Relaxed structures: P6422 TaSi2(0001) on Pm-3m ScF3(100)

5 cells of TaSi2(0001) on 6 of ScF3(100), with [1-100] along [001]; the film is strained by +1.5% and −2.4% in the plane and +0.3% along its normal. The learned potential PET-MAD placed the film on the substrate, for up to three pairs of terminations. DFT then relaxed up to 6 Å on each side of the interface, with the rest of the substrate held and the rest of the film rigid, and the same atoms of each slab alone.

The interface (90 F, 30 Sc, 60 Si and 30 Ta atoms), relaxed in r2SCAN+rVV10:
210
Lattice="0 8.0631 0 -12.0947 -4.0316 0 0 0 46.08" pbc="T T F"
F -12.084 -3.998 6.622
F -8.052 0.033 6.622
F -4.021 4.065 6.622
F -8.083 -2.066 8.528
F -10.129 0.011 8.535
Sc -8.064 -0.001 8.452
F -2.065 0.011 8.535
Sc -0.001 -0.001 8.452
F -4.051 1.966 8.528
F -6.097 4.042 8.535
Sc -4.032 4.031 8.452
F -0.019 5.997 8.528
F -12.088 -1.968 8.554
F -6 -0.013 8.555
F -8.057 2.064 8.554
F -10.032 4.018 8.555
F -1.969 4.018 8.555
F -4.025 6.095 8.554
Sc -4.033 -0.001 8.753
Sc -8.064 4.03 8.753
Sc -0.001 4.03 8.753
F -8.069 0.002 10.647
F -0.006 0.003 10.647
F -4.037 4.034 10.647
F -12.091 0.009 10.676
F -4.028 0.009 10.676
F -8.059 4.041 10.676
F -8.063 -2.016 12.668
F -10.079 0 12.668
Sc -8.063 0 12.668
F -6.047 0 12.668
Sc -4.032 0 12.668
F -2.016 0 12.668
Sc 0 0 12.668
F -8.063 2.016 12.668
F -4.032 2.016 12.668
F 0 2.016 12.668
F -10.079 4.032 12.668
Sc -8.063 4.032 12.668
F -6.047 4.032 12.668
Sc -4.032 4.032 12.668
F -2.016 4.032 12.668
Sc 0 4.032 12.668
F -4.032 6.047 12.668
F 0 6.047 12.668
F -8.063 0 14.684
F -4.032 0 14.684
F 0 0 14.684
F -8.063 4.032 14.684
F -4.032 4.032 14.684
F 0 4.032 14.684
F -8.063 -2.016 16.7
F -10.079 0 16.7
Sc -8.063 0 16.7
F -6.047 0 16.7
Sc -4.032 0 16.7
F -2.016 0 16.7
Sc 0 0 16.7
F -8.063 2.016 16.7
F -4.032 2.016 16.7
F 0 2.016 16.7
F -10.079 4.032 16.7
Sc -8.063 4.032 16.7
F -6.047 4.032 16.7
Sc -4.032 4.032 16.7
F -2.016 4.032 16.7
Sc 0 4.032 16.7
F -4.032 6.047 16.7
F 0 6.047 16.7
F -8.063 0 18.715
F -4.032 0 18.715
F 0 0 18.715
F -8.063 4.032 18.715
F -4.032 4.032 18.715
F 0 4.032 18.715
F -8.063 -2.016 20.731
F -10.079 0 20.731
Sc -8.063 0 20.731
F -6.047 0 20.731
Sc -4.032 0 20.731
F -2.016 0 20.731
Sc 0 0 20.731
F -8.063 2.016 20.731
F -4.032 2.016 20.731
F 0 2.016 20.731
F -10.079 4.032 20.731
Sc -8.063 4.032 20.731
F -6.047 4.032 20.731
Sc -4.032 4.032 20.731
F -2.016 4.032 20.731
Sc 0 4.032 20.731
F -4.032 6.047 20.731
F 0 6.047 20.731
F -4.111 -0.054 22.737
F -0.088 0.001 22.696
F -7.92 4.043 22.748
F -0.005 4.03 22.708
F -8.016 -0.016 22.79
F -4.136 4.054 22.782
F -10.135 4.086 24.163
F -1.959 -0.132 24.398
Sc -12.079 4.014 24.646
Sc -3.982 -0.036 24.734
F -4.043 1.992 24.689
Sc -8.178 4.027 24.741
F -2.083 4.044 24.687
Sc -0.021 4.015 24.696
F -10.07 -0.063 24.766
Sc -8.054 -0.004 24.833
F -11.991 2.027 24.771
F -8.117 2.008 24.772
F -0.056 1.972 24.764
Sc -4.094 3.991 24.794
F -8.06 -2.022 24.851
F -6.019 0.007 24.907
F -4.087 6.005 24.881
F -6.125 3.982 24.956
F -9.291 3.991 26.448
F -3.147 0.143 26.526
F -0.153 4.035 26.589
Si -12.092 -2.719 28.439
Si -9.915 -1.279 28.535
Si -5.147 -1.324 28.531
Ta -2.697 0.036 28.535
Si -9.898 1.263 28.531
Si -2.623 2.898 28.479
Ta -9.717 4.039 28.478
Si -7.296 5.426 28.523
Si -2.551 5.398 28.542
Si -0.36 6.758 28.45
Si -5.19 1.367 28.557
Si -7.297 2.719 28.571
Ta -7.522 0.052 28.668
Ta -4.977 4.053 28.689
Ta -0.193 4.061 28.656
Si -3.817 -0.699 30.736
Si -1.412 0.771 30.691
Si -11.048 3.33 30.679
Si -8.65 4.791 30.721
Ta -11.078 -2.004 30.812
Si -8.665 -0.742 30.771
Si -11.091 0.774 30.782
Si -6.257 0.762 30.767
Ta -8.654 2.039 30.778
Ta -3.818 2.05 30.751
Si -6.227 3.323 30.773
Si -1.386 3.322 30.776
Si -3.807 4.836 30.775
Ta -1.388 6.105 30.826
Ta -6.238 -1.985 30.852
Ta -0.19 0.031 32.928
Si -2.547 1.393 32.944
Si -9.936 2.7 32.947
Si -9.794 -2.65 32.962
Si -7.524 -1.329 32.979
Ta -9.874 0.029 32.959
Ta -5.034 0.029 32.951
Si -7.39 1.398 32.964
Si -5.079 2.692 32.958
Si -0.254 2.698 32.968
Ta -7.442 4.062 32.952
Ta -2.6 4.063 32.96
Si -4.951 5.419 32.98
Si -0.123 5.425 32.974
Si -2.682 6.741 32.967
Si -9.805 -1.329 35.16
Si -4.967 -1.329 35.16
Ta -7.447 0.029 35.177
Ta -2.609 0.029 35.177
Si -9.928 1.391 35.163
Si -5.09 1.392 35.163
Si -0.252 1.391 35.163
Si -7.386 2.703 35.16
Si -2.548 2.703 35.16
Ta -9.865 4.061 35.177
Ta -5.027 4.061 35.177
Ta -0.19 4.061 35.177
Si -7.509 5.423 35.163
Si -2.671 5.423 35.163
Si -0.129 6.734 35.16
Ta -11.074 -1.988 37.331
Ta -6.236 -1.988 37.331
Si -8.654 -0.703 37.33
Si -3.816 -0.703 37.33
Si -11.072 0.76 37.33
Si -6.234 0.76 37.33
Si -1.396 0.76 37.33
Ta -8.655 2.044 37.331
Ta -3.817 2.044 37.331
Si -11.073 3.328 37.33
Si -6.235 3.328 37.33
Si -1.397 3.328 37.33
Si -8.653 4.792 37.33
Si -3.815 4.792 37.33
Ta -1.398 6.075 37.331
Ta -9.857 0.033 39.428
Ta -5.019 0.033 39.428
Ta -0.181 0.033 39.428
Ta -7.438 4.065 39.428
Ta -2.6 4.065 39.428
Si -9.815 -2.693 39.535
Si -7.485 -1.26 39.539
Si -7.396 1.339 39.535
Si -2.558 1.339 39.535
Si -9.904 2.772 39.539
Si -5.066 2.772 39.539
Si -0.228 2.772 39.539
Si -4.977 5.371 39.535
Si -0.139 5.371 39.535
Si -2.647 6.803 39.539

The strained slab of P6422 TaSi2(0001) alone (60 Si and 30 Ta atoms), relaxed in r2SCAN+rVV10:
90
Lattice="0 8.0631 0 -12.0947 -4.0316 0 0 0 24" pbc="T T F"
Si -9.921 -1.244 6.429
Si -5.11 -1.246 6.416
Si -9.846 1.287 6.428
Si -4.976 1.283 6.417
Si -0.164 1.282 6.429
Si -7.515 2.794 6.424
Si -2.679 2.78 6.419
Si -7.406 5.324 6.419
Si -2.567 5.309 6.423
Si -0.24 6.814 6.427
Ta -7.467 0.031 6.607
Ta -2.618 0.008 6.606
Ta -0.202 4.043 6.609
Ta -9.882 4.057 6.609
Ta -5.042 4.051 6.607
Ta -11.09 -1.996 8.722
Ta -6.253 -1.994 8.722
Si -8.669 -0.729 8.684
Si -3.833 -0.733 8.681
Si -11.092 0.771 8.685
Si -6.253 0.773 8.681
Si -1.417 0.769 8.684
Ta -8.672 2.038 8.721
Ta -3.833 2.035 8.722
Si -11.088 3.3 8.684
Si -6.25 3.302 8.683
Si -1.415 3.297 8.683
Si -8.671 4.806 8.683
Si -3.834 4.802 8.683
Ta -1.413 6.066 8.721
Si -9.82 -2.655 10.894
Si -7.523 -1.337 10.894
Ta -9.881 0.02 10.884
Ta -5.043 0.02 10.883
Ta -0.205 0.02 10.883
Si -7.402 1.377 10.893
Si -2.563 1.377 10.894
Si -9.941 2.694 10.894
Si -5.104 2.694 10.893
Si -0.266 2.693 10.893
Ta -7.462 4.052 10.883
Ta -2.624 4.051 10.883
Si -4.982 5.408 10.894
Si -0.145 5.409 10.894
Si -2.685 6.725 10.892
Si -9.821 -1.34 13.091
Si -4.983 -1.34 13.091
Ta -7.462 0.019 13.108
Ta -2.624 0.019 13.108
Si -9.943 1.381 13.093
Si -5.105 1.381 13.093
Si -0.267 1.381 13.093
Si -7.402 2.692 13.091
Si -2.564 2.692 13.091
Ta -9.881 4.05 13.108
Ta -5.043 4.05 13.108
Ta -0.205 4.05 13.108
Si -7.524 5.412 13.093
Si -2.686 5.412 13.093
Si -0.145 6.723 13.091
Ta -11.089 -1.998 15.262
Ta -6.251 -1.998 15.262
Si -8.669 -0.714 15.261
Si -3.831 -0.714 15.261
Si -11.088 0.75 15.261
Si -6.25 0.75 15.261
Si -1.412 0.75 15.261
Ta -8.67 2.033 15.262
Ta -3.832 2.033 15.262
Si -11.088 3.318 15.261
Si -6.25 3.318 15.261
Si -1.412 3.318 15.261
Si -8.669 4.781 15.261
Si -3.831 4.781 15.261
Ta -1.413 6.065 15.262
Ta -9.872 0.023 17.359
Ta -5.034 0.023 17.359
Ta -0.197 0.023 17.359
Ta -7.453 4.054 17.359
Ta -2.615 4.054 17.359
Si -9.831 -2.703 17.466
Si -7.5 -1.27 17.47
Si -7.412 1.328 17.466
Si -2.574 1.328 17.466
Si -9.919 2.761 17.47
Si -5.081 2.761 17.47
Si -0.243 2.761 17.47
Si -4.993 5.36 17.466
Si -0.155 5.36 17.466
Si -2.662 6.793 17.47
